Relaxed structures from a DFT study of Si2 adsorbed on Si-terminated TaSi2(10-12)

They can include metastable forms and reference structures, such as a clean host or a free molecule. Learned potentials proposed many of the starting structures, and made any amorphous part.

A slab (Si62Ta27), relaxed in rev-vdW-DF2 with the first 45 atoms held:
89
Lattice="14.3049 0 0 -4.6427 10.6756 0 0 0 22.5" pbc="T T F"
Si 10.787 1.638 6
Si 6.519 2.264 6.038
Si -0.298 5.197 6
Si 9.74 5.822 6.038
Si 2.923 8.755 6
Si -1.344 9.381 6.038
Si 13.721 0.529 6.488
Si 2.636 4.087 6.488
Si 5.857 7.646 6.488
Ta 8.317 0.564 6.88
Si 4.068 1.101 6.86
Ta 11.538 4.123 6.88
Si 7.289 4.66 6.86
Ta 0.454 7.681 6.88
Si 10.509 8.218 6.86
Ta 0.257 3.004 7.31
Ta 3.478 6.563 7.31
Ta 6.698 10.121 7.31
Ta 1.67 0.107 7.74
Ta 4.891 3.665 7.74
Ta 8.112 7.224 7.74
Si 9.069 3.049 7.759
Si -2.015 6.607 7.759
Si 1.205 10.166 7.759
Si 12.182 1.921 8.132
Si 1.098 5.48 8.132
Si 4.319 9.038 8.132
Si 6.761 2.045 8.581
Si 2.493 2.671 8.62
Si 9.981 5.604 8.581
Si 5.714 6.229 8.62
Si -1.103 9.162 8.581
Si 8.935 9.788 8.62
Si 9.695 0.936 9.069
Si -1.389 4.494 9.069
Si 1.831 8.053 9.069
Si 0.042 1.508 9.442
Si 3.263 5.067 9.442
Si 6.483 8.625 9.442
Ta 4.291 0.971 9.461
Ta 7.512 4.53 9.461
Ta 10.733 8.088 9.461
Ta 10.536 3.411 9.891
Ta -0.548 6.97 9.891
Ta 2.672 10.528 9.891
Ta 11.947 0.519 10.288
Ta 0.847 4.068 10.313
Si 8.267 6.996 10.311
Ta 4.085 7.619 10.333
Si -2.818 10.555 10.302
Si 5.054 3.459 10.358
Si 8.195 2.299 10.677
Si 11.401 5.883 10.694
Si 0.319 9.449 10.694
Si 4.911 10.184 11.15
Si 2.74 2.463 11.154
Si 12.778 3.065 11.16
Si 5.944 6.007 11.222
Si 1.694 6.641 11.218
Si 9.145 9.581 11.242
Si 8.9 4.909 11.704
Si -2.222 8.468 11.709
Si 5.606 1.386 11.754
Ta 0.297 1.405 12.043
Ta 3.481 4.958 12.022
Ta 6.745 8.546 12.025
Si -0.75 5.488 12.13
Si 10.401 1.94 12.194
Si 2.511 9.052 12.219
Ta 3.299 0.203 12.37
Ta 6.629 3.8 12.4
Ta 9.766 7.347 12.381
Ta 7.901 0.953 12.84
Ta 11.147 4.477 12.846
Ta 0.033 8.026 12.815
Si 12.215 0.343 12.917
Si 1.13 3.833 12.977
Si 4.457 7.606 12.999
Si 7.403 6.252 13.209
Si -3.731 9.759 13.232
Si 3.302 2.539 13.527
Si 12.871 2.75 13.575
Si 8.918 3.318 13.643
Si -2.217 6.87 13.62
Si 5.152 10.061 13.571
Si 1.01 10.402 13.628
Si 1.542 6.106 13.71
Si 4.868 4.176 14.22
Si 3.696 6.141 14.645

A slab (Si62Ta27), relaxed in rev-vdW-DF2 with the first 45 atoms held:
89
Lattice="14.3049 0 0 -4.6427 10.6756 0 0 0 22.5" pbc="T T F"
Si 10.787 1.638 6
Si 6.519 2.264 6.038
Si -0.298 5.197 6
Si 9.74 5.822 6.038
Si 2.923 8.755 6
Si -1.344 9.381 6.038
Si 13.721 0.529 6.488
Si 2.636 4.087 6.488
Si 5.857 7.646 6.488
Ta 8.317 0.564 6.88
Si 4.068 1.101 6.86
Ta 11.538 4.123 6.88
Si 7.289 4.66 6.86
Ta 0.454 7.681 6.88
Si 10.509 8.218 6.86
Ta 0.257 3.004 7.31
Ta 3.478 6.563 7.31
Ta 6.698 10.121 7.31
Ta 1.67 0.107 7.74
Ta 4.891 3.665 7.74
Ta 8.112 7.224 7.74
Si 9.069 3.049 7.759
Si -2.015 6.607 7.759
Si 1.205 10.166 7.759
Si 12.182 1.921 8.132
Si 1.098 5.48 8.132
Si 4.319 9.038 8.132
Si 6.761 2.045 8.581
Si 2.493 2.671 8.62
Si 9.981 5.604 8.581
Si 5.714 6.229 8.62
Si -1.103 9.162 8.581
Si 8.935 9.788 8.62
Si 9.695 0.936 9.069
Si -1.389 4.494 9.069
Si 1.831 8.053 9.069
Si 0.042 1.508 9.442
Si 3.263 5.067 9.442
Si 6.483 8.625 9.442
Ta 4.291 0.971 9.461
Ta 7.512 4.53 9.461
Ta 10.733 8.088 9.461
Ta 10.536 3.411 9.891
Ta -0.548 6.97 9.891
Ta 2.672 10.528 9.891
Ta 11.943 0.515 10.305
Si 5.05 3.439 10.312
Ta 0.872 4.078 10.338
Si 8.269 7.003 10.31
Ta 4.081 7.629 10.296
Si -2.818 10.58 10.326
Si 8.182 2.321 10.699
Si 11.404 5.888 10.7
Si 0.317 9.436 10.698
Si 2.728 2.452 11.171
Si 12.759 3.071 11.184
Si 1.689 6.641 11.175
Si 4.913 10.201 11.164
Si 5.913 6.01 11.264
Si 9.149 9.597 11.298
Si 5.66 1.334 11.71
Si 8.866 4.918 11.717
Si -2.215 8.476 11.711
Ta 0.288 1.441 11.961
Ta 3.49 4.968 12.029
Ta 6.719 8.512 12.012
Si 10.411 1.924 12.248
Si -0.695 5.51 12.189
Si 2.532 9.04 12.207
Ta 3.305 0.242 12.428
Ta 6.545 3.779 12.396
Ta 9.747 7.34 12.383
Ta 7.911 0.91 12.84
Ta 11.136 4.486 12.83
Ta 0.042 8.028 12.84
Si 4.33 7.396 12.936
Si 12.155 0.235 12.96
Si 1.126 3.825 13.069
Si 4.168 2.698 13.177
Si 7.376 6.219 13.243
Si -3.698 9.847 13.369
Si 8.871 3.313 13.621
Si 1.678 6.224 13.591
Si -2.238 6.879 13.626
Si 4.933 9.77 13.566
Si 1.017 10.417 13.628
Si -1.227 2.98 13.678
Si 1.831 1.644 14.181
Si 13.8 0.818 14.634
